Relaxed structures from a DFT study of the aqueous equilibrium [Co(H2O)6]²⁺ + CO3²⁻ ⇌ [Co(CO3)(H2O)4] + 2 H2O; ligand, in any protonation state: carbonate

They can include metastable forms and fragments. Learned potentials proposed many of the starting structures.

A dissolved species (1 C, 1 Co, 8 H and 7 O atoms, quartet), relaxed in B3LYP-D4 in a continuum of water:
17
pbc="F F F"
Co 0.102 -0.018 0.055
O 1.616 -0.747 1.294
C 0.746 -1.099 2.208
O -0.496 -0.833 1.889
O 1.075 -1.644 3.294
O -1.774 0.312 -0.903
O 1.21 0.888 -1.525
O 0.022 1.935 0.965
O 0.204 -1.888 -1.037
H -2.311 1.034 -0.538
H -1.75 0.465 -1.862
H 0.752 1.574 -2.038
H 1.57 0.271 -2.182
H -0.43 2.632 0.463
H -0.402 1.928 1.838
H 0.5 -2.633 -0.49
H -0.634 -2.178 -1.433

A dissolved species (1 C, 1 Co, 10 H and 8 O atoms, quartet), relaxed in B3LYP-D4 in a continuum of water:
20
pbc="F F F"
Co -0.126 -0.014 -0.312
O 1.822 0.018 0.209
C 2.239 0.023 1.455
O 3.476 0.077 1.704
O 1.346 -0.028 2.402
O -0.628 1.355 1.285
O 0.157 1.461 -1.859
O -0.456 -1.547 1.19
O 0.282 -1.469 -1.846
O -2.183 0.038 -0.88
H -0.301 2.303 -1.701
H -2.402 -0.358 -1.739
H 0.081 1.024 1.906
H -0.329 -1.473 -2.6
H -1.335 -1.51 1.597
H -2.803 -0.356 -0.246
H 0.168 -1.134 1.854
H 1.09 1.7 -1.979
H 0.306 -2.387 -1.531
H -0.407 2.279 1.09

A dissolved species (1 C, 1 Co, 6 H and 6 O atoms, quartet), relaxed in B3LYP-D4 in a continuum of water:
14
pbc="F F F"
Co 0.021 -0.174 0.129
O 1.388 -0.523 1.529
C 2.165 0.496 1.191
O 1.708 1.179 0.185
O 3.23 0.753 1.799
O -1.241 1.437 0.399
O 0.477 -0.646 -1.829
O -1.387 -1.698 0.316
H -0.95 2.297 0.053
H -1.832 -1.763 1.177
H 0.912 0.04 -2.363
H -0.215 -1.032 -2.392
H -2.1 -1.712 -0.345
H -2.176 1.345 0.151

A dissolved species (1 C, 1 Co, 10 H and 8 O atoms, quartet), relaxed in B3LYP-D4 in a continuum of water:
20
pbc="F F F"
Co -0.636 0.089 -0.345
O 0.868 0.04 1.14
C 2.025 -0.464 1.063
O 2.497 -1.146 0.126
O 2.858 -0.251 2.116
O 0.421 -1.444 -1.478
O -1.684 -1.442 0.839
O -2.11 0.35 -1.589
O 0.691 1.544 -1.364
O -1.529 1.564 1.042
H 1.622 1.27 -1.35
H -2.031 2.25 0.576
H 0.028 -2.324 -1.375
H -2.459 -1.793 0.372
H -1.816 0.341 -2.511
H 1.279 -1.467 -0.966
H -0.862 2.045 1.557
H -2.035 -1.087 1.671
H 2.398 0.287 2.783
H 0.474 1.635 -2.306

A dissolved species with 12 outer waters (1 C, 1 Co, 32 H and 19 O atoms, quartet), relaxed in B3LYP-D4 in a continuum of water:
53
pbc="F F F"
Co -0.583 0.336 -1.136
O 1.117 0.055 0.068
C 0.434 -0.416 1.06
O -0.859 -0.41 0.88
O 0.982 -0.87 2.109
O -2.623 0.051 -1.8
O 0.316 1.104 -2.89
O -1.054 2.302 -0.517
O -0.24 -1.616 -1.998
H -2.732 0.234 -2.746
H -2.834 -0.912 -1.695
H 0.514 2.065 -2.786
H 1.186 0.652 -3.02
H -0.5 2.956 -1.003
H -0.966 2.517 0.448
H 0.607 -2.047 -1.732
H -0.977 -2.221 -1.774
O -2.208 0.615 2.983
H -1.663 0.188 3.685
H -1.794 0.241 2.162
O 2.293 -2.503 -1.485
H 2.578 -3.371 -1.805
H 2.617 -2.436 -0.547
O -4.356 -1.122 2.789
H -3.662 -0.438 2.951
H -4.572 -1.473 3.667
O 2.721 -0.229 -2.997
H 3.179 -0.422 -3.828
H 2.622 -1.096 -2.532
O 3.027 3.744 -0.827
H 3.245 2.775 -0.759
H 3.769 4.139 -1.311
O -2.736 -2.62 -1.315
H -2.744 -2.706 -0.322
H -3.341 -3.293 -1.66
O 0.669 3.705 -2.126
H 1.558 3.802 -1.687
H 0.514 4.52 -2.625
O 3.134 -2.221 1.098
H 3.202 -3.063 1.573
H 2.402 -1.728 1.549
O 3.506 1.086 -0.629
H 3.451 0.721 -1.536
H 2.69 0.715 -0.211
O -2.438 -2.593 1.35
H -3.183 -2.192 1.852
H -1.796 -1.847 1.254
O -0.868 2.879 2.142
H -1.323 3.703 2.371
H -1.397 2.161 2.568
O -0.347 -0.814 4.467
H 0.134 -0.908 3.601
H -0.672 -1.703 4.673

A dissolved species with 12 outer waters (1 C, 1 Co, 34 H and 20 O atoms, quartet), relaxed in B3LYP-D4 in a continuum of water:
56
pbc="F F F"
Co -0.219 -0.8 -0.888
O 1.666 -1.108 -0.084
C 1.916 -1.295 1.184
O 3.115 -1.323 1.596
O 0.912 -1.44 1.999
O -0.702 0.371 0.869
O 0.396 0.875 -2.097
O -0.921 -2.508 0.311
O 0.358 -2.04 -2.528
O -2.185 -0.513 -1.569
H -0.062 1.716 -1.828
H -2.424 -0.727 -2.508
H -0.196 -0.197 1.506
H 0.163 -1.648 -3.403
H -1.861 -2.345 0.56
H -2.837 -0.961 -0.987
H -0.363 -2.34 1.111
H 1.366 1.016 -1.925
H -0.075 -2.925 -2.476
H -0.251 1.257 0.9
O 0.438 2.792 1.161
H 0.284 2.781 2.138
H 1.418 2.775 1.035
O 4.049 0.965 2.68
H 5.015 0.892 2.707
H 3.733 0.093 2.322
O 1.016 -0.028 4.284
H 0.516 -0.523 4.95
H 1.006 -0.603 3.471
O -0.805 3.156 -1.255
H -1.763 3.037 -1.171
H -0.462 3.142 -0.33
O 2.995 0.858 -1.386
H 2.687 0.066 -0.879
H 3.116 1.547 -0.694
O -0.127 -0.184 -4.548
H 0.11 0.37 -3.764
H 0.42 0.122 -5.287
O -0.751 -4.397 -1.704
H -0.862 -3.873 -0.878
H -1.652 -4.62 -1.984
O 0.003 2.475 3.841
H -0.95 2.438 4.013
H 0.33 1.554 4.008
O -3.181 0.508 2.024
H -2.28 0.557 1.619
H -3.653 1.284 1.685
O -2.72 -0.943 -4.191
H -2.798 -1.883 -4.416
H -1.816 -0.682 -4.487
O -3.531 -1.728 0.524
H -3.582 -0.949 1.134
H -4.343 -2.24 0.652
O 3.144 2.637 0.759
H 3.539 2.082 1.485
H 3.659 3.458 0.74
